Relaxed point defects in CsTmW2O8 (C2/c)

Each is one defect in a periodic cell, named by the atoms that it adds and removes. Nearby atoms may have rearranged, and its site needn't be the most stable one. Unless it was free, the lattice is the bulk crystal's, which may come from another functional.

O in place of one Tm atom (Cs8O65Tm7W16, charge -4, atomic moments summing to 0.9 μB), loosely relaxed in r2SCAN:
96
Lattice="-10.742 0 -0.0714 -0.8704 0 -11.5169 4.9358 -10.4673 -5.7228" pbc="T T T"
O 1.826 -9.823 -16.854
O -0.781 -9.71 -16.317
Tm -2.398 -8.039 -15.939
O -4.163 -9.485 -15.616
O -6.755 -9.809 -14.829
O -3.38 -6.359 -14.68
O 1.389 -9.446 -14.237
O -1.573 -8.952 -14.232
O -6.09 -5.922 -14.085
O -8.69 -5.881 -13.329
W -2.852 -5.201 -13.148
Cs -5.134 -8.405 -13.003
Cs 0.358 -3.233 -12.965
W -7.19 -5.147 -12.88
W -1.779 -10.181 -12.795
O -1.326 -5.839 -12.66
O -2.578 -8.506 -12.619
O -2.784 -3.523 -12.322
O 2.935 -8.97 -12.141
O -3.953 -5.958 -11.938
O -9.218 -0.704 -11.909
O -5.794 -4.057 -11.709
O -0.389 -9.409 -11.628
O -6.652 -6.357 -11.363
O -1.184 -1.166 -11.287
O -8.511 -4.448 -11.162
O -3.118 -9.889 -10.906
O -4.369 -1.719 -10.779
O 1.041 -6.858 -10.594
O -0.414 -4.332 -10.368
O -5.804 -9.559 -10.309
W -5.259 -5.295 -10.261
W -10.541 -0.028 -10.282
Cs -1.947 -7.29 -10.19
Tm -2.198 -2.871 -10.167
Tm 3.193 -8.081 -10.08
Cs -7.371 -1.994 -10.05
W 1.109 -5.215 -9.917
W -4.288 -0.079 -9.89
O 1.651 -9.668 -9.754
O -3.738 -4.443 -9.835
O -5.106 -6.899 -9.383
O -10.222 -1.574 -9.38
O -6.335 -4.515 -9.056
O -0.981 -9.797 -8.963
O 2.527 -6.312 -8.773
O -2.853 -1.261 -8.847
O -9.05 -4.045 -8.476
O -3.723 -9.343 -8.353
O -0.257 -5.895 -8.28
O -5.546 -0.645 -8.288
O -1.715 -3.624 -8.045
O 3.781 -8.823 -7.851
O -2.908 -6.158 -7.546
W -7.696 -5.154 -7.374
O -8.182 -0.753 -7.439
W -2.296 -10.456 -7.33
Cs -4.596 -3.125 -7.262
W -2.329 -0.02 -7.344
Cs 0.864 -8.38 -7.197
Tm -4.604 -7.605 -7.234
W -1.442 -5.173 -7.153
Tm -9.773 -2.283 -7.22
O -0.808 -0.97 -6.967
W 3.949 -10.411 -6.942
O -6.203 -6.064 -6.927
O -2.053 -8.853 -6.488
O -7.552 -3.522 -6.528
O 1.9 -5.887 -6.155
O -0.066 -4.03 -6.068
O -3.43 -0.767 -6.15
O -5.369 -9.313 -5.989
O -0.892 -6.291 -5.65
O -6.164 -1.168 -5.592
O -2.81 -4.502 -5.465
O -4.115 -6.848 -5.126
O -9.479 -1.651 -5.03
O -5.415 -4.363 -4.673
W 0.516 -5.2 -4.536
W -4.825 -0.07 -4.477
Tm -6.991 -2.812 -4.354
W -3.904 -5.252 -4.258
Cs -1.662 -2.026 -4.312
Cs -7.168 -7.305 -4.235
O -8.706 -4.31 -4.148
W -9.286 -0.063 -4.12
O 0.663 -6.845 -3.894
O -4.656 -1.702 -3.617
O -0.615 -4.485 -3.344
O -7.868 -1.185 -3.054
O -3.348 -4.064 -2.794
O 0.139 -0.703 -2.422
O -6.422 -3.514 -2.209
O -2.461 -0.861 -1.706
Tm -4.078 -2.415 -1.458
O -5.754 -0.92 -1.177

O in place of one W atom (Cs8O65Tm8W15, charge +2, atomic moments summing to 1.7 μB), loosely relaxed in r2SCAN:
96
Lattice="-10.742 0 -0.0714 -0.8704 0 -11.5169 4.9358 -10.4673 -5.7228" pbc="T T T"
O 1.616 -9.788 -16.806
O -1.014 -9.355 -16.161
Tm -2.802 -8.057 -15.912
O -4.297 -9.676 -15.615
W 0.44 -10.111 -15.501
O 0.03 -6.75 -15.02
O 3.822 -9.856 -14.809
O -3.348 -6.366 -14.609
O 1.037 -9.05 -14.249
O -6.02 -5.934 -14.028
O -2.212 -8.87 -13.739
O 2.129 -6.097 -13.144
W -2.751 -5.214 -13.092
Cs -5.112 -8.435 -13.021
Cs 0.444 -3.223 -12.956
W -1.916 -10.406 -12.855
Tm 0.431 -7.49 -12.845
W -7.099 -5.202 -12.82
O -1.274 -6.15 -12.669
O 2.587 -10.223 -12.45
O -2.472 -3.662 -12.203
O 2.534 -8.842 -12.1
O -3.882 -5.948 -11.922
O -0.515 -9.284 -11.757
O -5.775 -4.081 -11.735
O -6.568 -6.39 -11.314
O -1.336 -1.222 -11.302
O -3.207 -9.789 -11.218
O -8.46 -4.549 -11.138
O -4.654 -1.633 -10.78
O 1.095 -6.966 -10.71
O -5.811 -9.509 -10.352
O -0.322 -4.557 -10.385
W 0.045 -10.444 -10.26
W -10.754 -0.101 -10.281
W -5.184 -5.279 -10.212
Cs -2.077 -7.281 -10.069
Tm -1.804 -3.078 -10.119
Cs -7.52 -2.04 -10.148
Tm 3.261 -8.094 -9.929
W 1.224 -5.331 -9.876
O 1.592 -9.653 -9.809
O -3.673 -4.375 -9.83
O -3.681 -1.621 -9.847
O -4.988 -6.85 -9.315
O 0.183 -1.758 -9.324
O -1.056 -9.753 -9.061
O -6.29 -4.516 -9.029
O 2.543 -6.383 -8.743
O -3.781 -9.353 -8.497
O -9.005 -4.112 -8.463
O -5.649 -0.614 -8.373
O -0.205 -5.941 -8.222
O 3.626 -8.924 -7.877
O -1.483 -3.561 -7.902
O -8.265 -0.953 -7.55
O -2.823 -6.103 -7.453
W -2.441 -10.45 -7.401
W -7.611 -5.207 -7.312
Tm -9.939 -2.499 -7.341
Cs 0.761 -8.414 -7.211
Tm -4.458 -7.642 -7.196
Cs -4.466 -3.14 -7.231
W -1.315 -5.218 -7.032
O -6.133 -6.14 -6.921
O -1.15 -0.315 -6.623
O -2.311 -8.825 -6.543
O -7.41 -3.601 -6.483
O -3.428 -0.602 -6.302
O 1.986 -5.922 -6.078
O -5.47 -9.403 -6.027
O 0.021 -4.088 -5.963
O -6.159 -1.126 -5.68
O -0.778 -6.365 -5.519
O -2.708 -4.532 -5.39
O -9.646 -1.535 -5.261
O -3.962 -6.915 -5.043
O -5.314 -4.394 -4.618
W 0.61 -5.231 -4.412
Tm -6.906 -2.867 -4.372
Cs -6.955 -7.302 -4.335
Cs -1.714 -2.067 -4.339
W -9.281 -0.036 -4.305
W -3.803 -5.268 -4.198
O -8.669 -4.24 -4.114
O -4.715 -1.65 -3.736
O -0.543 -4.517 -3.244
O -7.925 -1.16 -3.231
O -3.251 -4.084 -2.7
O 0.064 -0.745 -2.509
O -6.399 -3.575 -2.189
Tm -4.299 -2.425 -1.661
O -2.555 -0.984 -1.636
O -5.838 -0.843 -1.251
W -1.037 -0.042 -1.305
O -8.451 -0.756 -0.51

O in place of one W atom (Cs8O65Tm8W15, charge +4), loosely relaxed in r2SCAN:
96
Lattice="-10.742 0 -0.0714 -0.8704 0 -11.5169 4.9358 -10.4673 -5.7228" pbc="T T T"
O 1.715 -9.826 -16.722
O -0.954 -9.387 -16.093
Tm -2.699 -7.98 -15.867
O -4.337 -9.576 -15.581
W 0.501 -10.131 -15.429
O -0.094 -6.77 -15.025
O 3.654 -10.152 -14.882
O -3.382 -6.342 -14.6
O 1.059 -8.985 -14.206
O -6.04 -5.932 -14.03
O -2.147 -8.772 -13.664
O 2.108 -6.126 -13.161
W -2.832 -5.197 -13.091
Cs -5.166 -8.5 -13.029
Cs 0.405 -3.25 -12.965
Tm 0.333 -7.419 -12.851
W -1.862 -10.306 -12.774
W -7.136 -5.196 -12.837
O -1.3 -6.016 -12.641
O 2.604 -10.297 -12.253
O -2.697 -3.595 -12.211
O 2.515 -9.007 -12.131
O -3.923 -6 -11.935
O -9.218 -0.837 -11.937
O -0.508 -9.225 -11.667
O -5.782 -4.119 -11.722
O -6.608 -6.42 -11.328
O -1.225 -1.273 -11.303
O -8.483 -4.534 -11.157
O -3.209 -9.73 -11.137
O -4.657 -1.531 -10.852
O 1.034 -6.916 -10.734
W -10.369 -0.321 -10.569
O -5.849 -9.638 -10.378
O -0.345 -4.46 -10.379
W 0.057 -10.41 -10.173
W -5.228 -5.328 -10.22
Cs -2.094 -7.241 -10.057
Tm -1.942 -3.073 -10.107
Cs -7.348 -2.099 -10.06
Tm -7.353 -8.035 -9.926
W 1.173 -5.3 -9.904
O 1.609 -9.552 -9.82
O -3.701 -4.465 -9.82
O -3.818 -1.687 -9.771
O -5.111 -6.941 -9.336
O -10.316 -1.658 -9.334
O -6.306 -4.558 -9.026
O -1.038 -9.711 -8.927
O -2.034 -0.636 -8.753
O 2.513 -6.394 -8.731
O -8.985 -4.129 -8.498
O -3.737 -9.359 -8.43
O -0.226 -5.908 -8.234
O -5.595 -0.546 -8.247
O -1.631 -3.596 -7.94
O 3.768 -8.87 -7.796
O -8.215 -0.839 -7.491
W -2.263 -10.432 -7.432
O -2.834 -6.161 -7.448
W -7.646 -5.231 -7.335
Tm -4.505 -7.617 -7.172
Cs -4.529 -3.131 -7.212
Tm -9.585 -2.553 -7.183
Cs 0.84 -8.376 -7.134
W -1.359 -5.191 -7.063
O -6.139 -6.094 -6.905
O -2.235 -8.906 -6.455
O -7.556 -3.545 -6.525
O -3.416 -0.512 -6.233
O 1.982 -5.931 -6.077
O 0.005 -4.079 -5.991
O -5.413 -9.418 -5.918
O -6.145 -1.066 -5.563
O -0.807 -6.354 -5.524
O -2.745 -4.518 -5.409
O -9.438 -1.603 -5.115
O -3.973 -6.898 -5.049
O -5.359 -4.368 -4.633
W 0.543 -5.235 -4.423
Cs -1.627 -2.043 -4.395
Cs -6.957 -7.3 -4.324
Tm -6.999 -2.89 -4.348
W -3.846 -5.249 -4.221
W -9.256 -0.018 -4.231
O -8.702 -4.289 -4.115
O -4.602 -1.552 -3.644
O -0.588 -4.488 -3.268
O -7.854 -1.148 -3.127
O -3.28 -4.068 -2.736
O 0.133 -0.721 -2.457
O -6.434 -3.584 -2.192
O -2.49 -0.907 -1.667
Tm -4.128 -2.455 -1.554
W -0.983 -0.023 -1.259
O -5.759 -0.877 -1.198

O in place of one W atom (Cs8O65Tm8W15, charge -2, atomic moments summing to 1.7 μB), loosely relaxed in r2SCAN:
96
Lattice="-10.742 0 -0.0714 -0.8704 0 -11.5169 4.9358 -10.4673 -5.7228" pbc="T T T"
O -0.961 -9.572 -16.152
Tm -2.598 -8.154 -15.886
O -4.157 -9.673 -15.659
W 0.624 -10.354 -15.618
O -6.74 -9.709 -15.055
O -0.021 -6.789 -15.064
O -3.311 -6.386 -14.608
O 1.032 -9.191 -14.302
O -6.038 -5.96 -14.02
O -2.147 -8.846 -13.707
Cs -5.068 -8.446 -13.058
O 2.108 -6.195 -13.137
W -2.736 -5.23 -13.081
Tm 0.402 -7.665 -12.917
Cs 0.429 -3.158 -12.929
W -1.948 -10.439 -12.824
O 2.917 -10.22 -12.763
W -7.143 -5.254 -12.81
O -1.251 -6.171 -12.686
O 2.795 -8.948 -12.189
O -2.465 -3.668 -12.197
O -3.859 -5.969 -11.902
O -0.548 -9.327 -11.724
O -5.796 -4.137 -11.749
O -1.285 -1.17 -11.403
O -6.583 -6.421 -11.294
O -3.285 -9.727 -11.187
O -8.492 -4.551 -11.155
O -4.826 -1.54 -10.917
O 0.993 -6.913 -10.755
W -10.619 -0.058 -10.429
O -5.841 -9.461 -10.325
O -0.355 -4.448 -10.323
W -5.191 -5.272 -10.215
Tm -1.93 -2.874 -10.105
Cs -7.532 -2.017 -10.136
Tm 3.169 -8.143 -9.998
Cs -2.035 -7.334 -10.048
W 1.164 -5.302 -9.885
O -3.707 -4.331 -9.845
O 1.483 -9.539 -9.735
O -10.57 -1.696 -9.474
O -4.924 -6.817 -9.31
O -3.269 -1.374 -9.311
O -1.16 -9.85 -8.973
O -6.329 -4.536 -9.039
O 2.479 -6.375 -8.778
O -3.808 -9.3 -8.498
O -9.047 -4.073 -8.44
O -5.737 -0.681 -8.264
O -0.227 -5.923 -8.215
O 3.598 -8.878 -7.929
O -1.463 -3.518 -7.876
O -8.376 -0.901 -7.555
W -2.321 -10.374 -7.5
O -2.837 -6.04 -7.462
W -7.649 -5.191 -7.337
Cs -4.499 -3.138 -7.263
Tm 0.651 -2.346 -7.289
Cs 0.736 -8.429 -7.185
Tm -4.434 -7.635 -7.203
W 3.878 -10.456 -7.063
O -6.185 -6.169 -6.961
W -1.324 -5.176 -7.024
O -0.887 -0.397 -6.722
O -2.248 -8.769 -6.558
O -7.367 -3.645 -6.455
O -5.439 -9.326 -6.116
O 1.947 -5.911 -6.092
O 0.018 -4.057 -5.943
O -3.761 -0.942 -5.829
O -6.394 -1.133 -5.591
O -0.777 -6.345 -5.533
O 2.582 -9.748 -5.402
O -2.701 -4.521 -5.371
O -9.684 -1.511 -5.25
O -3.968 -6.901 -5.034
O -5.306 -4.408 -4.587
W -4.775 -0.157 -4.641
Cs -6.993 -7.302 -4.361
W 0.613 -5.227 -4.42
Tm -6.889 -2.82 -4.295
Cs -1.708 -2.053 -4.344
W -9.326 -0.011 -4.272
W -3.791 -5.28 -4.178
O -8.656 -4.274 -4.092
O -4.884 -1.728 -3.558
O -0.526 -4.512 -3.236
O -8.012 -1.174 -3.207
O -3.244 -4.112 -2.66
O 0.055 -0.695 -2.552
O -6.502 -3.641 -2.141
O -2.529 -0.96 -1.742
Tm -4.276 -2.371 -1.52
O -5.868 -0.902 -1.165
O -8.448 -0.661 -0.567

O in place of one W atom (Cs8O65Tm8W15, charge -4), loosely relaxed in r2SCAN:
96
Lattice="-10.742 0 -0.0714 -0.8704 0 -11.5169 4.9358 -10.4673 -5.7228" pbc="T T T"
O -0.947 -9.596 -16.139
Tm -2.526 -8.215 -15.87
O -4.114 -9.7 -15.666
O -6.693 -9.632 -15.148
O 0.012 -6.764 -15.064
O -3.301 -6.401 -14.615
O 0.987 -9.216 -14.373
O -6.037 -5.958 -14.017
O -2.18 -8.874 -13.699
Cs -5.142 -8.494 -13.067
O 2.114 -6.163 -13.139
W -2.701 -5.261 -13.076
O 2.954 -10.166 -12.885
Tm 0.538 -7.779 -12.921
Cs 0.437 -3.152 -12.927
W -1.972 -10.461 -12.827
W -7.135 -5.245 -12.8
O -1.231 -6.233 -12.706
O -2.401 -3.71 -12.191
O 2.708 -8.874 -12.117
O -3.845 -5.978 -11.891
O -0.557 -9.347 -11.726
O -5.784 -4.127 -11.745
O -1.266 -1.166 -11.436
O -6.569 -6.395 -11.282
O -3.304 -9.718 -11.185
O -8.485 -4.527 -11.155
O -4.802 -1.515 -11.031
O 1.007 -6.896 -10.729
W -10.589 -0.05 -10.475
O -5.866 -9.447 -10.339
O -0.351 -4.423 -10.3
W -5.171 -5.253 -10.213
Tm 3.093 -8.161 -10.068
Cs -2.003 -7.32 -10.068
Tm -1.951 -2.795 -10.088
Cs -7.525 -1.995 -10.14
W -4.419 -10.458 -9.987
W -4.256 -0.041 -9.954
W 1.174 -5.267 -9.87
O -3.697 -4.29 -9.852
O 1.428 -9.55 -9.663
O 0.141 -1.673 -9.423
O -4.871 -6.784 -9.305
O -3.109 -1.282 -9.153
O -1.181 -9.802 -8.969
O -6.311 -4.52 -9.035
O 2.487 -6.367 -8.78
O -3.821 -9.269 -8.508
O -9.031 -4.067 -8.438
O -0.219 -5.919 -8.203
O -5.765 -0.73 -8.25
O 3.564 -8.88 -7.964
O -1.47 -3.517 -7.873
W -2.333 -10.341 -7.522
O -2.826 -6.02 -7.453
O -8.41 -0.91 -7.544
W -7.649 -5.169 -7.345
Cs -4.466 -3.123 -7.262
Tm -4.423 -7.61 -7.195
Tm 0.448 -2.145 -7.236
W 3.864 -10.435 -7.075
Cs 0.736 -8.429 -7.144
O -6.194 -6.18 -6.977
W -1.307 -5.161 -7.013
O -0.871 -0.488 -6.686
O -2.27 -8.736 -6.556
O -7.303 -3.658 -6.436
O -5.429 -9.307 -6.167
O 1.939 -5.88 -6.093
O -0.001 -4.027 -5.929
O -3.756 -0.951 -5.771
O -6.415 -1.135 -5.578
O -0.757 -6.338 -5.525
O 2.63 -9.793 -5.444
O -2.691 -4.524 -5.354
O -9.678 -1.522 -5.193
O -4.01 -6.878 -5.031
O -5.285 -4.376 -4.559
W -4.796 -0.157 -4.631
Cs -7.022 -7.305 -4.372
W 0.623 -5.214 -4.419
Tm -6.887 -2.806 -4.277
Cs -1.713 -2.05 -4.306
W -3.781 -5.279 -4.155
O -8.648 -4.252 -4.089
O -4.938 -1.712 -3.536
O -0.517 -4.513 -3.224
O -8.015 -1.15 -3.2
O -3.227 -4.126 -2.632
O 0.065 -0.676 -2.565
O -6.497 -3.631 -2.126
O -2.515 -0.972 -1.78
Tm -4.289 -2.332 -1.461
O -5.929 -0.903 -1.2
O -8.472 -0.637 -0.581

O in place of one W atom (Cs8O65Tm8W15, charge -6), loosely relaxed in r2SCAN:
96
Lattice="-10.742 0 -0.0714 -0.8704 0 -11.5169 4.9358 -10.4673 -5.7228" pbc="T T T"
O -0.809 -9.788 -16.109
Tm -2.266 -8.229 -15.81
O -3.986 -9.557 -15.605
O -0.281 -6.883 -15.197
O -6.609 -9.749 -15.068
O -3.444 -6.415 -14.707
O 1.092 -9.101 -14.349
O -6.177 -5.959 -14.102
O -1.873 -8.777 -13.608
O 1.921 -6.026 -13.311
W -2.909 -5.251 -13.19
Cs -5.11 -8.65 -13.018
Cs 0.314 -3.184 -12.977
Tm 0.287 -7.689 -12.909
W -7.304 -5.211 -12.915
O -1.382 -6.081 -12.775
W -1.738 -10.424 -12.731
O -2.726 -3.626 -12.34
O 3.075 -9.092 -11.955
O -3.996 -6.014 -11.993
O -5.882 -4.097 -11.81
O 2.008 -8.091 -11.702
O -0.51 -9.327 -11.567
O -6.677 -6.361 -11.421
O -1.167 -1.2 -11.341
O -8.616 -4.518 -11.232
O -3.168 -9.761 -11.122
O -4.343 -1.709 -10.895
O 0.394 -6.609 -10.838
W -10.385 -0.077 -10.363
O -5.706 -9.679 -10.283
W -5.359 -5.302 -10.325
O -0.481 -4.102 -10.299
Tm -2.347 -2.758 -10.173
Tm 3.347 -8.204 -10.067
Cs -2.195 -7.333 -10.09
Cs -7.324 -1.997 -10.106
W 0.939 -5.165 -9.963
O -3.833 -4.444 -9.905
W -4.067 -0.002 -9.817
O 1.645 -9.632 -9.559
O -5.173 -6.924 -9.471
O -10.132 -1.621 -9.472
O -6.437 -4.555 -9.112
O -1.044 -9.812 -8.907
O 2.31 -6.385 -8.928
O -2.972 -1.178 -8.913
O -9.125 -4.101 -8.5
O -3.685 -9.317 -8.44
O -0.366 -5.918 -8.303
O -5.545 -0.684 -8.176
O -1.866 -3.712 -8.012
O 3.888 -8.831 -7.847
O -2.976 -6.229 -7.496
W -7.834 -5.226 -7.464
O -8.162 -0.794 -7.535
W -2.106 -10.392 -7.406
Tm -4.712 -7.672 -7.305
Cs -4.611 -3.152 -7.254
Cs 0.873 -8.458 -7.157
Tm -9.808 -2.236 -7.222
O -6.332 -6.168 -7.076
W -1.515 -5.222 -7.117
W 4.061 -10.466 -6.991
O -0.428 -0.961 -6.797
O -7.525 -3.67 -6.559
O -1.959 -8.854 -6.437
O 1.813 -5.96 -6.184
O -5.276 -9.363 -6.092
O -0.131 -4.126 -6.038
O -3.709 -0.868 -5.853
O -0.895 -6.405 -5.601
O -6.29 -1.196 -5.538
O 2.766 -9.789 -5.366
O -2.83 -4.558 -5.448
O -4.286 -6.82 -5.164
O -9.179 -1.758 -4.984
O -5.431 -4.318 -4.647
W 0.43 -5.264 -4.528
Cs -1.562 -1.927 -4.531
W -4.608 -0.171 -4.535
Cs -7.091 -7.326 -4.383
Tm -7.156 -2.826 -4.368
W -3.963 -5.289 -4.263
O -8.777 -4.418 -4.17
W -9.137 -0.078 -4.168
O -4.634 -1.665 -3.449
O -0.663 -4.503 -3.335
O -7.824 -1.18 -3.052
O -3.369 -4.134 -2.751
O -10.524 -0.751 -2.552
O -6.646 -3.624 -2.252
O -2.368 -0.884 -1.751
Tm -3.993 -2.357 -1.418
O -5.683 -0.955 -1.114
O -8.286 -0.678 -0.499

O in place of one W atom (Cs8O65Tm8W15, charge +3, atomic moments summing to 2.6 μB), loosely relaxed in r2SCAN:
96
Lattice="-10.742 0 -0.0714 -0.8704 0 -11.5169 4.9358 -10.4673 -5.7228" pbc="T T T"
O 1.7 -9.816 -16.775
O -0.975 -9.4 -16.125
Tm -2.701 -8 -15.867
O -4.338 -9.575 -15.586
W 0.494 -10.164 -15.492
O -0.048 -6.767 -15.023
O 3.767 -10.198 -14.709
O -3.372 -6.351 -14.605
O 1.053 -9.052 -14.242
O -6.034 -5.938 -14.034
O -2.149 -8.781 -13.676
O 2.111 -6.117 -13.159
W -2.801 -5.216 -13.092
Cs -5.169 -8.5 -13.008
Cs 0.411 -3.252 -12.972
W -1.861 -10.322 -12.79
Tm 0.389 -7.48 -12.848
W -7.127 -5.202 -12.836
O -1.279 -6.061 -12.651
O -2.652 -3.618 -12.211
O 2.613 -10.151 -12.1
O 2.472 -8.812 -12.006
O -9.22 -0.822 -11.965
O -3.905 -6.002 -11.936
O -0.539 -9.222 -11.659
O -5.777 -4.127 -11.725
O -6.602 -6.41 -11.322
O -1.239 -1.252 -11.292
O -8.484 -4.539 -11.156
O -3.226 -9.737 -11.131
O -4.754 -1.558 -10.885
O 0.999 -6.908 -10.708
W -10.355 -0.32 -10.604
O -5.856 -9.62 -10.362
O -0.348 -4.444 -10.373
W 0.096 -10.421 -10.203
W -5.224 -5.326 -10.212
Cs -2.089 -7.245 -10.055
Tm -1.958 -3.062 -10.118
Cs -7.375 -2.107 -10.067
Tm 3.333 -8.054 -9.894
W 1.166 -5.29 -9.898
O -3.694 -4.468 -9.819
O -3.83 -1.685 -9.848
O 1.572 -9.554 -9.702
O -10.294 -1.683 -9.388
O -5.089 -6.931 -9.331
O -1.058 -9.733 -8.957
O -6.295 -4.551 -9.013
O 2.516 -6.388 -8.733
O -1.988 -0.654 -8.68
O -8.982 -4.131 -8.489
O -3.752 -9.357 -8.435
O -5.626 -0.559 -8.278
O -0.223 -5.9 -8.23
O -1.622 -3.591 -7.94
O 3.741 -8.878 -7.81
W -2.241 -10.41 -7.488
O -8.237 -0.834 -7.497
O -2.826 -6.16 -7.442
W -7.636 -5.234 -7.333
Tm -4.502 -7.622 -7.178
Cs -4.498 -3.076 -7.213
Tm -9.589 -2.549 -7.194
Cs 0.816 -8.365 -7.147
W -1.355 -5.185 -7.056
O -6.133 -6.103 -6.898
O -2.232 -8.902 -6.478
O -7.547 -3.548 -6.527
O -3.443 -0.431 -6.176
O 1.993 -5.936 -6.071
O 0.013 -4.08 -5.99
O -5.416 -9.413 -5.93
O -6.157 -1.081 -5.592
O -0.797 -6.354 -5.517
O -2.735 -4.516 -5.409
O -3.967 -6.896 -5.05
O -9.475 -1.598 -5.132
O -5.347 -4.37 -4.635
W 0.563 -5.239 -4.419
Tm -6.97 -2.878 -4.355
Cs -1.648 -2.024 -4.421
Cs -6.941 -7.348 -4.307
W -3.835 -5.249 -4.219
W -9.274 -0.024 -4.231
O -8.69 -4.274 -4.121
O -4.631 -1.574 -3.66
O -0.574 -4.497 -3.265
O -7.875 -1.161 -3.136
O -3.265 -4.078 -2.733
O 0.121 -0.724 -2.457
O -6.417 -3.584 -2.191
O -2.497 -0.935 -1.675
Tm -4.151 -2.463 -1.567
W -1.005 -0.024 -1.266
O -5.773 -0.889 -1.216

O in place of one W atom (Cs8O65Tm8W15, charge +1, atomic moments summing to 0.9 μB), loosely relaxed in r2SCAN:
96
Lattice="-10.742 0 -0.0714 -0.8704 0 -11.5169 4.9358 -10.4673 -5.7228" pbc="T T T"
O -1.005 -9.48 -16.193
Tm -2.72 -8.086 -15.904
W 0.517 -10.214 -15.606
O -4.261 -9.663 -15.602
O -0.01 -6.781 -15.054
O 3.852 -9.827 -14.825
O -3.351 -6.364 -14.618
O 1.036 -9.152 -14.284
O -6.038 -5.937 -14.043
O -2.146 -8.822 -13.712
O 2.111 -6.138 -13.162
W -2.768 -5.223 -13.102
Cs -5.096 -8.443 -13.022
Cs 0.419 -3.214 -12.967
Tm 0.409 -7.562 -12.906
W -1.876 -10.384 -12.841
W -7.133 -5.208 -12.842
O -1.271 -6.128 -12.682
O 2.571 -10.229 -12.447
O -2.545 -3.641 -12.219
O 2.53 -8.839 -12.104
O -3.888 -5.97 -11.933
O -0.5 -9.286 -11.726
O -5.793 -4.109 -11.748
O -6.595 -6.405 -11.327
O -1.269 -1.21 -11.329
O -3.209 -9.762 -11.175
O -8.493 -4.552 -11.169
O 1.03 -6.948 -10.739
O -4.704 -1.635 -10.69
O -5.818 -9.534 -10.358
O -0.354 -4.502 -10.388
W -10.715 -0.101 -10.268
W 0.066 -10.457 -10.22
W -5.216 -5.291 -10.222
Cs -2.083 -7.279 -10.074
Tm -1.899 -3.015 -10.129
Cs -7.501 -2.042 -10.124
Tm 3.285 -8.088 -9.936
W 1.172 -5.322 -9.912
O 1.604 -9.631 -9.784
O -3.698 -4.413 -9.839
O -3.599 -1.58 -9.686
O -5.039 -6.876 -9.332
O -10.538 -1.727 -9.341
O -1.04 -9.752 -9.03
O -6.321 -4.528 -9.04
O 2.509 -6.387 -8.76
O -3.756 -9.346 -8.476
O -9.022 -4.122 -8.497
O -5.68 -0.611 -8.324
O -0.233 -5.925 -8.239
O 3.708 -8.879 -7.876
O -1.573 -3.583 -7.926
O -2.843 -6.125 -7.457
O -8.271 -0.896 -7.519
W -2.404 -10.461 -7.381
W -7.648 -5.209 -7.344
Cs -4.511 -3.124 -7.254
Tm -9.805 -2.492 -7.301
Cs 0.77 -8.395 -7.214
Tm -4.489 -7.644 -7.193
W -1.352 -5.199 -7.054
O -6.153 -6.104 -6.927
O -1.157 -0.316 -6.651
O -2.269 -8.836 -6.526
O -7.522 -3.568 -6.524
O -3.417 -0.607 -6.268
O 1.965 -5.933 -6.099
O -5.42 -9.384 -6.021
O 0.006 -4.084 -5.984
O -6.158 -1.125 -5.631
O -0.792 -6.362 -5.529
O 2.541 -9.751 -5.37
O -2.728 -4.524 -5.398
O -9.581 -1.56 -5.209
O -3.979 -6.902 -5.045
O -5.336 -4.381 -4.628
W 0.583 -5.244 -4.434
Tm -6.941 -2.864 -4.364
Cs -6.974 -7.308 -4.346
Cs -1.687 -2.063 -4.341
W -9.271 -0.027 -4.273
W -3.825 -5.263 -4.204
O -8.683 -4.267 -4.131
O -4.664 -1.632 -3.677
O -0.554 -4.519 -3.261
O -7.901 -1.158 -3.202
O -3.269 -4.084 -2.701
O 0.111 -0.721 -2.514
O -6.454 -3.597 -2.198
O -2.489 -0.951 -1.684
Tm -4.185 -2.397 -1.536
W -0.99 -0.012 -1.303
O -5.812 -0.873 -1.241
O -8.42 -0.761 -0.489
